Relaxed structures: P63/mmc CuS(0001) on P-6m2 GaSe(0001)

1 cell of CuS(0001) on 1 of GaSe(0001), with [1-210] along [11-20]; the film is strained by +0.1% and +0.1% in the plane and +0.0% along its normal. The learned potential PET-MAD placed the film on the substrate, for up to three pairs of terminations. DFT then relaxed up to 6 Å on each side of the interface, with the rest of the substrate held and the rest of the film rigid, and the same atoms of each slab alone.

The interface (6 Cu, 8 Ga, 6 S and 8 Se atoms), relaxed in r2SCAN+rVV10:
28
Lattice="3.7598 0 0 -1.8799 3.2561 0 0 0 60.48" pbc="T T F"
Se -0.001 0.003 7.679
Ga -0.002 2.173 8.841
Ga 0.001 2.171 11.281
Se 0 0 12.442
Se 1.88 1.085 15.709
Ga 0 0 16.867
Ga 0 0 19.299
Se 1.88 1.085 20.457
Se 0 0 23.724
Ga 0 2.171 24.882
Ga 0 2.171 27.313
Se 0 0 28.47
Se 1.88 1.085 31.737
Ga -1.879 3.255 32.889
Ga -1.867 3.246 35.322
Se 1.887 1.078 36.5
Cu 1.878 1.076 38.985
S -0.007 2.165 39.527
S 0 2.162 41.654
Cu 1.878 3.248 42.343
Cu 1.891 1.073 44.654
S -1.869 3.244 44.654
Cu -1.869 3.244 46.978
S 0.011 2.158 47.673
S 0.015 2.158 49.77
Cu 1.895 1.074 50.509
S 1.893 1.065 52.785
Cu -1.868 3.236 52.798

The slab of P-6m2 GaSe(0001) alone (8 Ga and 8 Se atoms), relaxed in r2SCAN+rVV10:
16
Lattice="3.7598 0 0 -1.8799 3.2561 0 0 0 43.2" pbc="T T F"
Se -0.001 0.003 7.189
Ga -0.002 2.173 8.351
Ga 0.001 2.171 10.791
Se 0 0 11.952
Se 1.88 1.085 15.219
Ga 0 0 16.377
Ga 0 0 18.809
Se 1.88 1.085 19.967
Se 0 0 23.234
Ga 0 2.171 24.392
Ga 0 2.171 26.823
Se 0 0 27.98
Se 1.88 1.085 31.247
Ga 1.879 3.256 32.405
Ga 1.882 3.25 34.846
Se 1.883 1.08 36.011

The strained slab of P63/mmc CuS(0001) alone (6 Cu and 6 S atoms), relaxed in r2SCAN+rVV10:
12
Lattice="3.7598 0 0 -1.8799 3.2561 0 0 0 26.88" pbc="T T F"
Cu 1.845 1.079 6.671
S -0.041 2.169 6.869
S -0.025 2.157 9.042
Cu 1.851 3.244 9.764
Cu 1.88 1.081 12.055
S 1.88 3.252 12.055
Cu 1.88 3.252 14.379
S 0 2.167 15.074
S 0.004 2.166 17.171
Cu 1.884 1.083 17.91
S 1.881 1.074 20.186
Cu 1.881 3.245 20.199

The interface (6 Cu, 8 Ga, 6 S and 8 Se atoms), relaxed in r2SCAN+rVV10:
28
Lattice="3.7598 0 0 -1.8799 3.2561 0 0 0 60.48" pbc="T T F"
Se 1.879 1.089 7.68
Ga 3.757 0.003 8.842
Ga 0.001 0 11.283
Se 1.88 1.085 12.443
Se 0 0 15.71
Ga 0 2.171 16.868
Ga 0 2.171 19.299
Se 0 0 20.456
Se 1.88 1.085 23.723
Ga 0 0 24.881
Ga 0 0 27.313
Se 1.88 1.085 28.471
Se 0 0 31.738
Ga 0.001 2.17 32.888
Ga 0.013 2.158 35.322
Se -1.872 3.246 36.501
Cu 1.871 3.24 38.985
S 1.865 1.073 39.526
S 1.867 1.072 41.653
Cu -0.017 2.159 42.343
S 0.024 2.138 44.653
Cu -1.855 3.223 44.653
Cu 0.024 2.138 46.977
S 1.904 1.052 47.672
S 1.908 1.052 49.769
Cu -1.851 3.225 50.508
Cu 0.026 2.13 52.797
S -1.854 3.215 52.784

The slab of P-6m2 GaSe(0001) alone (8 Ga and 8 Se atoms), relaxed in r2SCAN+rVV10:
16
Lattice="3.7598 0 0 -1.8799 3.2561 0 0 0 43.2" pbc="T T F"
Se 1.879 1.089 7.189
Ga 3.757 0.003 8.351
Ga 0.001 0 10.791
Se 1.88 1.085 11.952
Se 0 0 15.219
Ga 0 2.171 16.376
Ga 0 2.171 18.808
Se 0 0 19.965
Se 1.88 1.085 23.232
Ga 0 0 24.39
Ga 0 0 26.822
Se 1.88 1.085 27.98
Se 0 0 31.247
Ga -0.001 2.171 32.405
Ga 0 2.166 34.847
Se 1.88 3.252 36.011

The interface (6 Cu, 8 Ga, 6 S and 8 Se atoms), relaxed in r2SCAN+rVV10:
28
Lattice="3.7598 0 0 -1.8799 3.2561 0 0 0 60.48" pbc="T T F"
Se -0.001 0.003 7.557
Ga -0.002 2.173 8.719
Ga 0.001 2.171 11.159
Se 0 0 12.32
Se 1.88 1.085 15.587
Ga 0 0 16.745
Ga 0 0 19.177
Se 1.88 1.085 20.335
Se 0 0 23.602
Ga 0 2.171 24.76
Ga 0 2.171 27.191
Se 0 0 28.348
Se 1.88 1.085 31.615
Ga 0 0 32.769
Ga 1.882 3.252 35.198
Se 1.882 1.081 36.355
Cu 1.881 1.081 39.125
S 0.001 2.167 39.472
Cu -0.001 2.172 41.722
S 3.75 0.006 42.451
S 3.753 0.004 44.549
Cu 1.873 1.089 45.244
S 1.873 1.089 47.568
Cu -0.007 2.175 47.568
Cu 1.849 1.09 49.876
S 3.73 0.005 50.56
S 1.849 3.246 52.747
Cu -0.032 2.162 52.942

The strained slab of P63/mmc CuS(0001) alone (6 Cu and 6 S atoms), relaxed in r2SCAN+rVV10:
12
Lattice="3.7598 0 0 -1.8799 3.2561 0 0 0 26.88" pbc="T T F"
Cu 1.883 1.086 6.698
S 0.004 2.171 6.673
Cu -0.001 2.174 8.946
S 3.751 0.008 9.71
S -0.001 0.007 11.805
Cu 1.879 1.092 12.5
S 1.879 1.092 14.823
Cu -0.001 2.178 14.823
Cu 1.854 1.093 17.131
S 3.735 0.008 17.816
S 1.855 3.249 20.003
Cu -0.026 2.165 20.197
